Relaxed surfaces of TaN4Si2 (P63/mmc)

Miller indices refer to the conventional cell with roughly a = 3.0 Å, c = 19.9 Å. A slab's termination, or an adsorbate's site, needn't be the most stable one. Unless it was free, the lattice is the bulk crystal's, which may come from another functional.

A (0001) slab with O added as an adsorbate (N64OSi32Ta16, net moment 2 μB), relaxed in r2SCAN with the first 88 atoms held:
113
Lattice="5.9 0 0 0 10.2243 0 0 0 31.8581" pbc="T T F"
N 0 1.705 6.199
N 2.95 1.705 6.199
N 1.475 4.26 6.199
N 4.425 4.26 6.199
N 0 6.817 6.199
N 2.95 6.817 6.199
N 1.475 9.372 6.199
N 4.425 9.372 6.199
Si 1.475 0.852 6.675
Si 4.425 0.852 6.675
Si 0 3.409 6.68
Si 2.95 3.409 6.68
Si 1.475 5.964 6.675
Si 4.425 5.964 6.675
Si 0 8.521 6.68
Si 2.95 8.521 6.68
N 1.475 0.852 8.413
N 4.425 0.852 8.413
N 0 3.407 8.418
N 2.95 3.407 8.418
N 1.475 5.964 8.413
N 4.425 5.964 8.413
N 0 8.519 8.418
N 2.95 8.519 8.418
Ta 1.475 2.543 9.672
Ta 4.425 2.543 9.672
Ta 0 5.106 9.672
Ta 2.95 5.106 9.672
Ta 1.475 7.656 9.672
Ta 4.425 7.656 9.672
Ta 0 10.218 9.672
Ta 2.95 10.218 9.672
N 1.475 0.852 10.93
N 4.425 0.852 10.93
N 0 3.407 10.925
N 2.95 3.407 10.925
N 1.475 5.964 10.93
N 4.425 5.964 10.93
N 0 8.519 10.925
N 2.95 8.519 10.925
Si 1.475 0.852 12.668
Si 4.425 0.852 12.668
Si 0 3.409 12.664
Si 2.95 3.409 12.664
Si 1.475 5.964 12.668
Si 4.425 5.964 12.668
Si 0 8.521 12.664
Si 2.95 8.521 12.664
N 0 1.705 13.142
N 2.95 1.705 13.142
N 1.475 4.26 13.141
N 4.425 4.26 13.141
N 0 6.817 13.142
N 2.95 6.817 13.142
N 1.475 9.372 13.141
N 4.425 9.372 13.141
N 1.475 0.852 16.216
N 4.425 0.852 16.216
N 0 3.409 16.217
N 2.95 3.409 16.217
N 1.475 5.964 16.216
N 4.425 5.964 16.216
N 0 8.521 16.217
N 2.95 8.521 16.217
Si 0 1.704 16.69
Si 2.95 1.704 16.69
Si 1.475 4.26 16.694
Si 4.425 4.26 16.694
Si 0 6.817 16.69
Si 2.95 6.817 16.69
Si 1.475 9.372 16.694
Si 4.425 9.372 16.694
N 0 1.704 18.428
N 2.95 1.704 18.428
N 1.475 4.261 18.433
N 4.425 4.261 18.433
N 0 6.816 18.428
N 2.95 6.816 18.428
N 1.475 9.373 18.433
N 4.425 9.373 18.433
Ta 0 0.013 19.687
Ta 2.95 0.013 19.687
Ta 1.475 2.562 19.687
Ta 4.425 2.562 19.687
Ta 0 5.125 19.687
Ta 2.95 5.125 19.687
Ta 1.475 7.674 19.687
Ta 4.425 7.674 19.687
N 0.012 1.729 20.783
N 2.953 1.691 20.935
N 1.479 4.271 20.94
N 4.419 4.276 20.936
N 0 6.822 20.944
N 2.95 6.82 20.936
N 1.483 9.389 20.935
N 4.42 9.393 20.94
Si 2.967 1.713 22.688
Si 1.463 4.25 22.693
Si 4.431 4.253 22.686
Si 0 6.825 22.689
Si 2.952 6.824 22.682
Si 1.475 9.385 22.681
Si 4.435 9.404 22.691
N 1.476 5.968 23.146
N 4.424 5.968 23.145
N 2.954 8.528 23.139
N 1.497 0.853 23.164
N 4.419 0.866 23.201
N 2.95 3.411 23.151
N 5.891 3.43 23.206
N 0.003 8.533 23.152
Si 0.021 1.706 23.685
O 0.287 1.569 25.27

A (0001) slab with O added as an adsorbate (N64OSi32Ta16), relaxed in r2SCAN with the first 88 atoms held:
113
Lattice="5.9 0 0 0 10.2243 0 0 0 31.8581" pbc="T T F"
N 0 1.705 6.199
N 2.95 1.705 6.199
N 1.475 4.26 6.199
N 4.425 4.26 6.199
N 0 6.817 6.199
N 2.95 6.817 6.199
N 1.475 9.372 6.199
N 4.425 9.372 6.199
Si 1.475 0.852 6.675
Si 4.425 0.852 6.675
Si 0 3.409 6.68
Si 2.95 3.409 6.68
Si 1.475 5.964 6.675
Si 4.425 5.964 6.675
Si 0 8.521 6.68
Si 2.95 8.521 6.68
N 1.475 0.852 8.413
N 4.425 0.852 8.413
N 0 3.407 8.418
N 2.95 3.407 8.418
N 1.475 5.964 8.413
N 4.425 5.964 8.413
N 0 8.519 8.418
N 2.95 8.519 8.418
Ta 1.475 2.543 9.672
Ta 4.425 2.543 9.672
Ta 0 5.106 9.672
Ta 2.95 5.106 9.672
Ta 1.475 7.656 9.672
Ta 4.425 7.656 9.672
Ta 0 10.218 9.672
Ta 2.95 10.218 9.672
N 1.475 0.852 10.93
N 4.425 0.852 10.93
N 0 3.407 10.925
N 2.95 3.407 10.925
N 1.475 5.964 10.93
N 4.425 5.964 10.93
N 0 8.519 10.925
N 2.95 8.519 10.925
Si 1.475 0.852 12.668
Si 4.425 0.852 12.668
Si 0 3.409 12.664
Si 2.95 3.409 12.664
Si 1.475 5.964 12.668
Si 4.425 5.964 12.668
Si 0 8.521 12.664
Si 2.95 8.521 12.664
N 0 1.705 13.142
N 2.95 1.705 13.142
N 1.475 4.26 13.141
N 4.425 4.26 13.141
N 0 6.817 13.142
N 2.95 6.817 13.142
N 1.475 9.372 13.141
N 4.425 9.372 13.141
N 1.475 0.852 16.216
N 4.425 0.852 16.216
N 0 3.409 16.217
N 2.95 3.409 16.217
N 1.475 5.964 16.216
N 4.425 5.964 16.216
N 0 8.521 16.217
N 2.95 8.521 16.217
Si 0 1.704 16.69
Si 2.95 1.704 16.69
Si 1.475 4.26 16.694
Si 4.425 4.26 16.694
Si 0 6.817 16.69
Si 2.95 6.817 16.69
Si 1.475 9.372 16.694
Si 4.425 9.372 16.694
N 0 1.704 18.428
N 2.95 1.704 18.428
N 1.475 4.261 18.433
N 4.425 4.261 18.433
N 0 6.816 18.428
N 2.95 6.816 18.428
N 1.475 9.373 18.433
N 4.425 9.373 18.433
Ta 0 0.013 19.687
Ta 2.95 0.013 19.687
Ta 1.475 2.562 19.687
Ta 4.425 2.562 19.687
Ta 0 5.125 19.687
Ta 2.95 5.125 19.687
Ta 1.475 7.674 19.687
Ta 4.425 7.674 19.687
N 2.95 1.713 20.938
N 1.475 4.271 20.935
N 4.425 4.271 20.936
N 0 6.813 20.945
N 2.95 6.818 20.942
N 1.476 9.361 20.928
N 4.424 9.362 20.928
N 0 1.705 20.995
Si 1.538 4.327 22.646
Si 4.361 4.327 22.646
Si 2.95 1.679 22.676
Si 0 6.832 22.68
Si 2.95 6.85 22.676
Si 1.483 9.36 22.664
Si 4.418 9.36 22.664
Si 0.001 1.656 22.836
N 1.514 0.801 23.14
N 4.387 0.801 23.139
N 0 3.545 23.075
N 0 8.522 23.149
N 2.949 3.416 23.154
N 1.489 5.998 23.159
N 4.411 5.997 23.159
N 2.951 8.52 23.153
O 0.003 2.647 24.255
